Relaxed structures: Fd-3m Si(110) on I-42d CuBSe2(101)

4 cells of Si(110) on 3 of CuBSe2(101), with [1-11] along [1-3-1]; the film is strained by +3.0% and +1.2% in the plane and −0.8% along its normal. The learned potential PET-MAD placed the film on the substrate, for up to three pairs of terminations. DFT then relaxed up to 6 Å on each side of the interface, with the rest of the substrate held and the rest of the film rigid, and the same atoms of each slab alone.

The interface (B24Cu24H8Se48Si96), relaxed in r2SCAN+rVV10:
200
Lattice="7.91 5.4954 0 -7.91 5.4954 0 0 0 56" pbc="T T F"
Se -3.991 6.02 7.523
Se 1.282 6.02 7.523
Se 6.555 6.02 7.523
Se -1.547 3.812 8.221
Se 3.727 3.812 8.221
Se 1.09 9.307 8.221
B -2.347 1.992 8.406
B -4.984 7.487 8.406
B 0.29 7.487 8.406
B -2.644 5.412 8.941
B 2.629 5.412 8.941
B -0.008 10.907 8.941
Se 1.237 1.632 9.336
Se -1.399 7.128 9.336
Se 3.874 7.128 9.336
Cu -0.058 3.471 10.069
Cu -2.695 8.966 10.069
Cu 2.579 8.966 10.069
Se -3.705 5.069 10.695
Se 1.568 5.069 10.695
Se 6.841 5.069 10.695
Cu -5.27 6.785 11.228
Cu 0.004 6.785 11.228
Cu 5.277 6.785 11.228
Se -1.321 3.096 12.044
Se 3.953 3.096 12.044
Se 1.316 8.592 12.044
B -2.639 4.658 12.42
B 2.634 4.658 12.42
B -0.002 10.153 12.42
Se 1.075 0.86 12.987
Se -1.562 6.356 12.987
Se 3.712 6.356 12.987
B 0 2.55 13.566
B -2.637 8.046 13.566
B 2.637 8.046 13.566
Se -3.955 4.124 13.931
Se 1.318 4.124 13.931
Se -1.318 9.619 13.931
Cu -5.273 5.931 14.722
Cu 0 5.931 14.722
Cu 5.273 5.931 14.722
Se -1.075 2.125 15.301
Se -3.712 7.621 15.301
Se 1.562 7.621 15.301
Cu -2.637 3.815 15.879
Cu 2.637 3.815 15.879
Cu 0 9.311 15.879
Se -6.592 5.622 16.671
Se -1.318 5.622 16.671
Se 3.955 5.622 16.671
B 0 1.7 17.036
B -2.637 7.196 17.036
B 2.637 7.196 17.036
Se -4.198 3.39 17.614
Se 1.075 3.39 17.614
Se -1.562 8.886 17.614
B -5.273 5.08 18.192
B 0 5.08 18.192
B 5.273 5.08 18.192
Se -1.318 1.158 18.557
Se -3.955 6.654 18.557
Se 1.318 6.654 18.557
Cu -2.637 2.965 19.349
Cu 2.637 2.965 19.349
Cu 0 8.461 19.349
Se -6.339 4.682 19.911
Se -1.099 4.67 19.911
Se 4.215 4.628 19.956
Cu -0.061 0.817 20.535
Cu 2.652 6.309 20.473
Cu -2.73 6.31 20.571
Se 3.926 8.143 21.24
Se 1.283 2.636 21.252
Se -1.334 8.093 21.269
B -5.274 4.248 21.643
B -0.036 4.224 21.628
B 5.268 4.16 21.715
Se 1.117 5.871 22.194
Se 6.337 5.883 22.316
Se -4.224 5.886 22.39
B 0.073 7.622 22.721
B -2.679 2.109 22.763
B 2.513 2.077 22.825
Se 1.205 9.311 23.044
Se -1.369 3.71 23.15
Se 3.964 3.551 23.264
Cu 2.452 5.242 24.045
Cu -2.603 5.456 24.338
Cu 7.631 5.654 24.346
Se 3.987 7.21 24.355
Se -0.754 7.222 24.528
Se 1.339 1.991 24.585
Cu -5.126 3.617 24.764
Cu 0.409 4.217 25.123
Cu -2.739 8.342 25.331
Si 6.281 4.831 26.148
Si 2.398 5.06 26.339
Si -3.479 6.254 26.388
Si 0.536 0.523 26.515
Si -5.357 4.877 26.544
Si 0.414 6.318 26.484
Si 4.457 6.259 26.496
Si -1.527 4.948 26.551
Si 0.459 2.171 28.21
Si 2.413 3.567 28.162
Si -3.435 7.827 28.179
Si -1.474 9.178 28.225
Si -1.517 3.466 28.319
Si 4.421 7.698 28.33
Si 0.448 7.806 28.293
Si 2.478 9.024 28.392
Si 2.436 4.926 30.121
Si -3.47 6.342 30.096
Si 0.468 6.307 30.134
Si 0.488 0.814 30.156
Si -5.44 4.987 30.204
Si -1.507 4.973 30.151
Si 6.421 4.979 30.178
Si 4.424 6.263 30.182
Si 0.477 2.211 32.056
Si -1.5 3.56 32.056
Si 2.455 3.56 32.056
Si -3.478 7.706 32.056
Si 0.477 7.706 32.056
Si 4.432 7.706 32.056
Si -1.5 9.055 32.056
Si 2.455 9.055 32.056
Si 0.477 0.812 33.961
Si -5.455 4.958 33.96
Si -1.501 4.958 33.96
Si 2.454 4.958 33.96
Si 6.409 4.958 33.96
Si -3.478 6.308 33.961
Si 0.477 6.308 33.961
Si 4.432 6.308 33.961
Si 0.477 2.211 35.864
Si -1.5 3.56 35.865
Si 2.455 3.56 35.865
Si -3.478 7.706 35.864
Si 0.477 7.706 35.864
Si 4.432 7.706 35.864
Si -1.5 9.055 35.865
Si 2.455 9.055 35.865
Si 0.477 0.812 37.769
Si -5.455 4.958 37.769
Si -1.501 4.958 37.769
Si 2.454 4.958 37.769
Si 6.409 4.958 37.769
Si -3.478 6.308 37.769
Si 0.477 6.308 37.769
Si 4.432 6.308 37.769
Si 0.477 2.211 39.673
Si -1.5 3.56 39.673
Si 2.455 3.56 39.673
Si -3.478 7.706 39.673
Si 0.477 7.706 39.673
Si 4.432 7.706 39.673
Si -1.5 9.055 39.673
Si 2.455 9.055 39.673
Si 0.477 0.812 41.577
Si -5.455 4.958 41.577
Si -1.501 4.958 41.577
Si 2.454 4.958 41.577
Si 6.409 4.958 41.577
Si -3.478 6.308 41.577
Si 0.477 6.308 41.577
Si 4.432 6.308 41.577
Si 0.481 2.215 43.474
Si -1.497 3.56 43.475
Si 2.458 3.56 43.475
Si -3.474 7.71 43.474
Si 0.481 7.71 43.474
Si 4.436 7.71 43.474
Si -1.497 9.056 43.475
Si 2.458 9.056 43.475
Si 0.485 0.81 45.37
Si -5.449 4.969 45.368
Si -1.494 4.969 45.368
Si 2.461 4.969 45.368
Si 6.416 4.969 45.368
Si -3.47 6.305 45.37
Si 0.485 6.305 45.37
Si 4.44 6.305 45.37
Si 0.488 2.237 47.239
Si -1.489 3.545 47.238
Si 2.466 3.545 47.238
Si -3.467 7.733 47.239
Si 0.488 7.733 47.239
Si 4.443 7.733 47.239
Si -1.489 9.04 47.238
Si 2.466 9.04 47.238
H 0.492 1.403 48.481
H -5.444 4.377 48.48
H -1.489 4.377 48.48
H 2.466 4.377 48.48
H -3.463 6.899 48.481
H 0.492 6.899 48.481
H 4.447 6.899 48.481
H -1.489 9.873 48.48

The strained slab of Fd-3m Si(110) alone (H8Si96), relaxed in r2SCAN+rVV10:
104
Lattice="7.91 5.4954 0 -7.91 5.4954 0 0 0 35.84" pbc="T T F"
Si 0.465 0.894 6.873
Si -3.489 6.39 6.872
Si 0.465 6.39 6.873
Si 4.42 6.39 6.872
Si -5.466 5.303 7.53
Si -1.512 5.303 7.53
Si 2.443 5.303 7.531
Si 6.397 5.303 7.53
Si 0.466 2.174 8.856
Si -1.512 3.467 8.901
Si 2.444 3.467 8.902
Si -3.49 7.668 8.858
Si 0.466 7.669 8.857
Si 4.42 7.668 8.858
Si -1.512 8.963 8.901
Si 2.444 8.963 8.902
Si 0.465 0.814 10.777
Si -5.468 4.966 10.777
Si -1.512 4.965 10.777
Si 2.442 4.966 10.777
Si 6.398 4.965 10.777
Si -3.49 6.308 10.778
Si 0.465 6.309 10.777
Si 4.42 6.308 10.778
Si 0.465 2.205 12.685
Si -1.513 3.555 12.685
Si 2.442 3.555 12.685
Si -3.49 7.701 12.685
Si 0.464 7.701 12.685
Si 4.419 7.701 12.685
Si -1.513 9.05 12.685
Si 2.442 9.05 12.685
Si 0.465 0.807 14.589
Si -5.468 4.953 14.589
Si -1.513 4.953 14.589
Si 2.442 4.953 14.589
Si 6.397 4.953 14.589
Si -3.49 6.302 14.589
Si 0.465 6.302 14.589
Si 4.42 6.302 14.589
Si 0.465 2.205 16.493
Si -1.513 3.555 16.494
Si 2.442 3.555 16.494
Si -3.49 7.701 16.493
Si 0.464 7.701 16.493
Si 4.419 7.701 16.493
Si -1.513 9.05 16.494
Si 2.442 9.05 16.494
Si 0.465 0.807 18.398
Si -5.468 4.953 18.398
Si -1.513 4.953 18.398
Si 2.442 4.953 18.398
Si 6.397 4.953 18.398
Si -3.49 6.302 18.398
Si 0.465 6.302 18.398
Si 4.42 6.302 18.398
Si 0.465 2.205 20.302
Si -1.513 3.555 20.302
Si 2.442 3.555 20.302
Si -3.49 7.701 20.302
Si 0.464 7.701 20.302
Si 4.419 7.701 20.302
Si -1.513 9.05 20.302
Si 2.442 9.05 20.302
Si 0.465 0.807 22.206
Si -5.468 4.953 22.206
Si -1.513 4.953 22.206
Si 2.442 4.953 22.206
Si 6.397 4.953 22.206
Si -3.49 6.302 22.206
Si 0.465 6.302 22.206
Si 4.42 6.302 22.206
Si 0.468 2.21 24.103
Si -1.509 3.555 24.104
Si 2.446 3.555 24.104
Si -3.487 7.705 24.103
Si 0.468 7.705 24.103
Si 4.423 7.705 24.103
Si -1.509 9.05 24.104
Si 2.446 9.05 24.104
Si 0.472 0.805 25.999
Si -5.462 4.964 25.997
Si -1.507 4.964 25.997
Si 2.448 4.964 25.997
Si 6.403 4.964 25.997
Si -3.483 6.3 25.999
Si 0.472 6.3 25.999
Si 4.427 6.3 25.999
Si 0.475 2.232 27.868
Si -1.502 3.54 27.867
Si 2.453 3.54 27.867
Si -3.48 7.727 27.868
Si 0.475 7.727 27.868
Si 4.43 7.728 27.868
Si -1.502 9.035 27.867
Si 2.453 9.035 27.867
H 0.48 1.398 29.11
H -5.457 4.372 29.109
H -1.502 4.372 29.109
H 2.453 4.372 29.109
H -3.475 6.894 29.11
H 0.48 6.894 29.11
H 4.435 6.894 29.11
H -1.502 9.868 29.109

The interface (B24Cu24H8Se48Si96), relaxed in r2SCAN+rVV10:
200
Lattice="7.91 5.4954 0 -7.91 5.4954 0 0 0 56" pbc="T T F"
Se -3.314 2.655 7.522
Se 1.959 2.655 7.522
Se -0.678 8.151 7.522
Cu 0.083 1.523 7.791
Cu -2.554 7.018 7.791
Cu 2.72 7.018 7.791
Cu -5.023 3.924 8.574
Cu 0.25 3.924 8.574
Cu 5.524 3.924 8.574
Se -4.029 6.006 9.123
Se 1.244 6.006 9.123
Se 6.517 6.006 9.123
B -2.696 2.156 9.422
B 2.577 2.156 9.422
B -0.06 7.652 9.422
Se -1.565 3.82 10.051
Se 3.709 3.82 10.051
Se 1.072 9.315 10.051
B 0.003 0.025 10.62
B -2.634 5.52 10.62
B 2.639 5.52 10.62
Se 1.303 1.599 10.987
Se -1.333 7.095 10.987
Se 3.94 7.095 10.987
Cu -0.002 3.41 11.776
Cu -2.639 8.906 11.776
Cu 2.634 8.906 11.776
Se -3.711 5.089 12.352
Se 1.562 5.089 12.352
Se 6.835 5.089 12.352
Cu -5.273 6.781 12.926
Cu 0 6.781 12.926
Cu 5.273 6.781 12.926
Se -1.318 3.092 13.718
Se 3.955 3.092 13.718
Se 1.318 8.588 13.718
B -2.637 4.666 14.083
B 2.637 4.666 14.083
B 0 10.161 14.083
Se 1.075 0.86 14.661
Se -1.562 6.356 14.661
Se 3.712 6.356 14.661
B 0 2.55 15.24
B -2.637 8.046 15.24
B 2.637 8.046 15.24
Se -3.955 4.124 15.604
Se 1.318 4.124 15.604
Se -1.318 9.619 15.604
Cu -5.273 5.931 16.396
Cu 0 5.931 16.396
Cu 5.273 5.931 16.396
Se -1.075 2.125 16.975
Se -3.712 7.621 16.975
Se 1.562 7.621 16.975
Cu -2.637 3.815 17.553
Cu 2.637 3.815 17.553
Cu 0 9.311 17.553
Se -6.592 5.622 18.345
Se -1.318 5.622 18.345
Se 3.955 5.622 18.345
B 0 1.7 18.71
B -2.637 7.196 18.71
B 2.637 7.196 18.71
Se -4.198 3.39 19.288
Se 1.075 3.39 19.288
Se -1.562 8.886 19.288
B -0.007 5.094 19.842
B -5.297 5.063 19.883
B 5.291 5.081 19.87
Se 1.343 6.654 20.229
Se -1.317 1.156 20.255
Se -3.968 6.619 20.262
Cu -2.655 2.973 21.017
Cu 2.735 3.004 20.954
Cu -0.005 8.435 21.02
Se -1.123 4.701 21.51
Se -6.386 4.641 21.643
Se 4.265 4.68 21.646
Cu 2.736 6.388 22.146
Cu -0.076 0.803 22.257
Cu -2.86 6.232 22.338
Se 1.275 2.69 22.756
Se -1.391 7.98 22.877
Se -3.944 2.742 23.012
B 0.03 4.292 23.141
B -5.375 4.148 23.423
B 5.358 4.116 23.364
Se 1.19 5.811 23.788
Se 6.357 5.928 24.062
Se -4.49 5.919 24.18
B 2.293 2.304 24.438
B -0.1 7.289 24.352
B -2.576 2.536 24.528
Se -1.18 3.938 24.705
Se 3.937 3.65 24.833
Se 1.02 9.081 24.777
Si 1.305 2.147 26.256
Si -0.699 6.838 26.283
Si -0.805 0.962 26.433
Si 3.139 6.307 26.367
Si -2.876 2.128 26.479
Si -2.831 7.863 26.576
Si -4.663 6.383 26.677
Si 1.419 7.812 26.79
Si 1.217 3.69 28.134
Si -0.724 5.131 28.058
Si -2.629 3.678 28.221
Si 7.167 5.028 28.29
Si 3.138 5.083 28.324
Si 5.128 3.804 28.388
Si -4.598 4.933 28.443
Si 1.263 9.298 28.489
Si 1.21 2.345 30.113
Si -0.731 6.417 30.101
Si -0.742 0.98 30.169
Si -2.699 2.319 30.16
Si -4.685 6.516 30.191
Si 3.207 6.466 30.197
Si -2.688 7.8 30.194
Si 1.224 7.769 30.245
Si -2.716 3.717 32.076
Si 1.239 3.717 32.076
Si 5.194 3.717 32.076
Si -4.693 5.066 32.076
Si -0.738 5.066 32.076
Si 3.217 5.066 32.076
Si 7.172 5.066 32.076
Si 1.239 9.212 32.076
Si -0.738 0.969 33.98
Si -2.716 2.318 33.98
Si 1.239 2.318 33.98
Si -4.693 6.464 33.98
Si -0.738 6.464 33.98
Si 3.216 6.464 33.98
Si -2.716 7.814 33.98
Si 1.239 7.814 33.98
Si -2.716 3.717 35.884
Si 1.239 3.717 35.884
Si 5.194 3.717 35.884
Si -4.693 5.066 35.884
Si -0.738 5.066 35.884
Si 3.217 5.066 35.884
Si 7.172 5.066 35.884
Si 1.239 9.212 35.884
Si -0.738 0.969 37.788
Si -2.716 2.318 37.788
Si 1.239 2.318 37.788
Si -4.693 6.464 37.788
Si -0.738 6.464 37.788
Si 3.216 6.464 37.788
Si -2.716 7.814 37.788
Si 1.239 7.814 37.788
Si -2.716 3.717 39.693
Si 1.239 3.717 39.693
Si 5.194 3.717 39.693
Si -4.693 5.066 39.693
Si -0.738 5.066 39.693
Si 3.217 5.066 39.693
Si 7.172 5.066 39.693
Si 1.239 9.212 39.693
Si -0.738 0.969 41.597
Si -2.716 2.318 41.597
Si 1.239 2.318 41.597
Si -4.693 6.464 41.597
Si -0.738 6.464 41.597
Si 3.216 6.464 41.597
Si -2.716 7.814 41.597
Si 1.239 7.814 41.597
Si -2.712 3.721 43.494
Si 1.243 3.721 43.494
Si 5.198 3.721 43.494
Si -4.69 5.066 43.494
Si -0.735 5.066 43.494
Si 3.22 5.066 43.494
Si 7.175 5.066 43.494
Si 1.243 9.216 43.494
Si -0.732 0.98 45.388
Si -2.708 2.316 45.39
Si 1.247 2.316 45.39
Si -4.687 6.475 45.388
Si -0.732 6.475 45.388
Si 3.223 6.475 45.388
Si -2.708 7.811 45.39
Si 1.247 7.811 45.39
Si -2.705 3.743 47.259
Si 1.25 3.743 47.259
Si 5.205 3.743 47.259
Si -4.682 5.051 47.257
Si -0.727 5.051 47.257
Si 3.228 5.051 47.257
Si 7.183 5.051 47.257
Si 1.25 9.239 47.259
H -2.701 2.909 48.5
H 1.254 2.909 48.5
H -4.682 5.883 48.5
H -0.727 5.883 48.5
H 3.228 5.883 48.5
H 7.183 5.884 48.5
H -2.701 8.405 48.5
H 1.254 8.405 48.5
